Relaxed structures: Cmcm SrSn(010) on Fm-3m MgO(100)

5 cells of SrSn(010) on 13 of MgO(100), with [101] along [01-3]; the film is strained by +2.2% and −2.4% in the plane and +0.2% along its normal. The learned potential PET-MAD placed the film on the substrate, for up to three pairs of terminations. DFT then relaxed up to 6 Å on each side of the interface, with the rest of the substrate held and the rest of the film rigid, and the same atoms of each slab alone.

The interface (117 Mg, 117 O, 20 Sn and 20 Sr atoms), relaxed in r2SCAN+rVV10:
274
Lattice="2.9591 5.9181 0 -14.7953 8.8772 0 0 0 43.2" pbc="T T F"
O -1.482 1.479 7.257
Mg -2.962 2.959 7.272
Mg -0.003 2.959 7.272
O -4.441 4.438 7.257
O -1.482 4.438 7.257
O 1.477 4.438 7.257
Mg -8.88 5.918 7.272
Mg -5.921 5.918 7.272
Mg -2.962 5.918 7.272
Mg -0.003 5.918 7.272
Mg 2.956 5.918 7.272
O -10.359 7.398 7.257
O -7.4 7.397 7.257
O -4.441 7.398 7.257
O -1.482 7.397 7.257
Mg -11.839 8.877 7.272
Mg -8.88 8.877 7.272
Mg -5.921 8.877 7.272
Mg -2.962 8.877 7.272
O -13.318 10.357 7.257
O -10.359 10.357 7.257
O -7.4 10.357 7.257
O -4.441 10.357 7.257
Mg -11.839 11.836 7.272
Mg -8.88 11.836 7.272
O -10.359 13.316 7.257
Mg -1.482 1.479 9.361
O -2.962 2.958 9.38
O -0.003 2.958 9.38
Mg -4.441 4.439 9.361
Mg -1.482 4.439 9.361
Mg 1.477 4.439 9.361
O -8.88 5.918 9.38
O -5.921 5.918 9.38
O -2.962 5.918 9.38
O -0.003 5.918 9.38
O 2.956 5.918 9.38
Mg -10.359 7.397 9.361
Mg -7.4 7.397 9.361
Mg -4.441 7.397 9.361
Mg -1.482 7.397 9.361
O -11.839 8.877 9.38
O -8.88 8.877 9.38
O -5.921 8.877 9.38
O -2.962 8.877 9.38
Mg -13.318 10.357 9.361
Mg -10.359 10.357 9.361
Mg -7.4 10.357 9.361
Mg -4.441 10.357 9.361
O -11.839 11.836 9.38
O -8.88 11.836 9.38
Mg -10.359 13.316 9.361
O -1.481 1.479 11.473
Mg -2.961 2.959 11.455
Mg -0.002 2.959 11.455
O -4.44 4.438 11.473
O -1.481 4.438 11.473
O 1.478 4.438 11.473
Mg -8.879 5.918 11.455
Mg -5.92 5.918 11.455
Mg -2.961 5.918 11.455
Mg -0.002 5.918 11.455
Mg 2.957 5.918 11.455
O -10.358 7.397 11.473
O -7.399 7.397 11.473
O -4.44 7.397 11.473
O -1.481 7.397 11.473
Mg -11.838 8.877 11.455
Mg -8.879 8.877 11.455
Mg -5.92 8.877 11.455
Mg -2.961 8.877 11.455
O -13.318 10.356 11.473
O -10.358 10.356 11.473
O -7.399 10.356 11.473
O -4.44 10.356 11.473
Mg -11.838 11.836 11.455
Mg -8.879 11.836 11.455
O -10.358 13.315 11.473
O 0 0 13.555
Mg -1.48 1.48 13.555
O -2.959 2.959 13.555
O 0 2.959 13.555
Mg -7.398 4.439 13.555
Mg -4.439 4.439 13.555
Mg -1.48 4.439 13.555
Mg 1.479 4.439 13.555
O -8.877 5.918 13.555
O -5.918 5.918 13.555
O -2.959 5.918 13.555
O 0 5.918 13.555
Mg -10.357 7.398 13.555
Mg -7.398 7.398 13.555
Mg -4.439 7.398 13.555
Mg -1.48 7.398 13.555
O -11.836 8.877 13.555
O -8.877 8.877 13.555
O -5.918 8.877 13.555
O -2.959 8.877 13.555
Mg -13.316 10.357 13.555
Mg -10.357 10.357 13.555
Mg -7.398 10.357 13.555
O -11.836 11.836 13.555
O -8.877 11.836 13.555
Mg -10.357 13.316 13.555
Mg 0 0 15.648
O -1.48 1.48 15.648
Mg -2.959 2.959 15.648
Mg 0 2.959 15.648
O -7.398 4.439 15.648
O -4.439 4.439 15.648
O -1.48 4.439 15.648
O 1.479 4.439 15.648
Mg -8.877 5.918 15.648
Mg -5.918 5.918 15.648
Mg -2.959 5.918 15.648
Mg 0 5.918 15.648
O -10.357 7.398 15.648
O -7.398 7.398 15.648
O -4.439 7.398 15.648
O -1.48 7.398 15.648
Mg -11.836 8.877 15.648
Mg -8.877 8.877 15.648
Mg -5.918 8.877 15.648
Mg -2.959 8.877 15.648
O -13.316 10.357 15.648
O -10.357 10.357 15.648
O -7.398 10.357 15.648
Mg -11.836 11.836 15.648
Mg -8.877 11.836 15.648
O -10.357 13.316 15.648
O 0 0 17.74
Mg -1.48 1.48 17.74
O -2.959 2.959 17.74
O 0 2.959 17.74
Mg -7.398 4.439 17.74
Mg -4.439 4.439 17.74
Mg -1.48 4.439 17.74
Mg 1.479 4.439 17.74
O -8.877 5.918 17.74
O -5.918 5.918 17.74
O -2.959 5.918 17.74
O 0 5.918 17.74
Mg -10.357 7.398 17.74
Mg -7.398 7.398 17.74
Mg -4.439 7.398 17.74
Mg -1.48 7.398 17.74
O -11.836 8.877 17.74
O -8.877 8.877 17.74
O -5.918 8.877 17.74
O -2.959 8.877 17.74
Mg -13.316 10.357 17.74
Mg -10.357 10.357 17.74
Mg -7.398 10.357 17.74
O -11.836 11.836 17.74
O -8.877 11.836 17.74
Mg -10.357 13.316 17.74
Mg 0 0.002 19.837
O -1.476 1.483 19.841
Mg -2.959 2.957 19.836
Mg 0.002 2.958 19.837
O -7.395 4.443 19.84
O -4.438 4.439 19.843
O -1.482 4.434 19.84
O 1.483 4.436 19.838
Mg -8.877 5.921 19.838
Mg -5.917 5.921 19.835
Mg -2.959 5.915 19.835
Mg 0.001 5.918 19.825
O -10.355 7.4 19.844
O -7.4 7.394 19.843
O -4.435 7.397 19.838
O -1.482 7.399 19.837
Mg -11.836 8.876 19.834
Mg -8.876 8.873 19.838
Mg -5.919 8.876 19.827
Mg -2.957 8.88 19.833
O -13.315 10.354 19.844
O -10.356 10.353 19.84
O -7.398 10.357 19.839
Mg -11.838 11.834 19.832
Mg -8.875 11.838 19.83
O -10.357 13.317 19.84
Mg -1.46 1.481 21.942
Mg -4.434 4.438 21.943
Mg -1.496 4.429 21.929
Mg 1.484 4.433 21.929
Mg -7.383 4.453 21.923
O 0.004 5.917 21.875
Mg -4.432 7.385 21.926
Mg -1.484 7.406 21.926
O -5.923 8.878 21.887
O -2.942 8.884 21.942
Mg -10.361 10.339 21.923
Mg -13.326 10.357 21.947
Mg -7.399 10.358 21.931
O -11.85 11.831 21.925
O -8.865 11.838 21.908
Mg -10.357 13.33 21.923
O 0.006 2.947 21.96
O -2.965 2.966 21.954
O -8.876 5.932 21.966
O -5.912 5.915 21.953
O -2.973 5.91 21.951
Mg -10.341 7.395 21.952
Mg -7.413 7.399 21.952
O -14.783 8.886 21.959
O -11.837 8.877 21.951
O -8.883 8.864 21.966
Mg -0.01 5.905 23.848
Mg -5.891 8.91 23.871
Mg -8.909 11.789 23.924
O 1.454 4.444 24.039
O -1.481 4.467 24.006
O -4.471 7.406 24.008
O -1.444 7.388 24.018
Mg -2.982 8.835 24.046
Mg -11.83 8.872 24.039
O -4.423 10.337 23.985
O -10.379 10.365 23.983
O -7.385 10.354 24.045
Mg -11.804 11.883 23.977
O -10.329 13.306 23.988
O -1.492 1.432 24.06
Mg -2.922 2.937 24.075
Mg -0.04 2.984 24.112
Mg -8.839 5.887 24.137
Mg -5.939 5.929 24.059
Mg -2.94 5.954 24.099
O -7.366 7.452 24.133
Mg -11.835 14.762 24.142
O -10.392 7.346 24.221
Mg -8.893 8.907 24.157
O -4.446 4.426 24.292
O -13.285 10.39 24.263
Sr -4.538 4.309 26.912
Sr -10.97 6.736 26.889
Sr -6.421 8.381 26.92
Sr -12.912 10.769 26.896
Sr 0.212 6.094 26.965
Sn -1.299 3.127 27.472
Sn -7.824 5.449 27.469
Sn -3.081 7.257 27.489
Sn -9.571 9.653 27.485
Sn -11.37 13.76 27.486
Sn -0.434 1.044 29.406
Sn -2.164 5.191 29.4
Sn -8.691 7.55 29.402
Sn -3.998 9.315 29.387
Sn -10.464 11.705 29.38
Sr -3.673 2.239 30.1
Sr 1.069 3.993 30.105
Sr -5.453 6.353 30.091
Sr -11.95 8.744 30.081
Sr -7.224 10.515 30.099
Sr -0.415 1.042 32.84
Sr -2.191 5.184 32.84
Sr -8.701 7.552 32.84
Sr -3.966 9.327 32.84
Sr -10.476 11.694 32.84
Sn -3.67 2.226 33.552
Sn 1.065 4.002 33.552
Sn -5.445 6.369 33.552
Sn -11.955 8.736 33.552
Sn -7.221 10.512 33.552
Sn -4.559 4.295 35.504
Sn 0.176 6.071 35.504
Sn -11.069 6.663 35.504
Sn -6.335 8.438 35.504
Sn -12.844 10.806 35.504
Sr -1.302 3.111 36.026
Sr -7.812 5.479 36.026
Sr -3.077 7.254 36.026
Sr -9.587 9.621 36.026
Sr -11.363 13.764 36.026

The strained slab of Cmcm SrSn(010) alone (20 Sn and 20 Sr atoms), relaxed in r2SCAN+rVV10:
40
Lattice="2.9591 5.9181 0 -14.7953 8.8772 0 0 0 22.4" pbc="T T F"
Sr -4.56 4.292 6.629
Sr 0.175 6.068 6.629
Sr -11.07 6.66 6.629
Sr -6.335 8.435 6.629
Sr -12.845 10.802 6.629
Sn -1.305 3.109 7.185
Sn -7.816 5.476 7.185
Sn -3.081 7.251 7.185
Sn -9.591 9.619 7.185
Sn -11.366 13.761 7.185
Sn -0.417 1.037 9.111
Sn -2.193 5.18 9.111
Sn -8.703 7.547 9.111
Sn -3.968 9.322 9.111
Sn -10.478 11.69 9.111
Sr -3.672 2.22 9.823
Sr 1.062 3.996 9.823
Sr -5.448 6.363 9.823
Sr -11.958 8.73 9.823
Sr -7.223 10.506 9.823
Sr -0.416 1.033 12.558
Sr -2.192 5.176 12.558
Sr -8.702 7.543 12.558
Sr -3.967 9.319 12.558
Sr -10.477 11.686 12.558
Sn -3.671 2.218 13.271
Sn 1.064 3.994 13.271
Sn -5.446 6.361 13.271
Sn -11.956 8.728 13.271
Sn -7.221 10.504 13.271
Sn -4.56 4.287 15.223
Sn 0.175 6.063 15.223
Sn -11.07 6.655 15.223
Sn -6.335 8.43 15.223
Sn -12.845 10.797 15.223
Sr -1.303 3.103 15.744
Sr -7.813 5.47 15.744
Sr -3.078 7.246 15.744
Sr -9.588 9.613 15.744
Sr -11.363 13.756 15.744
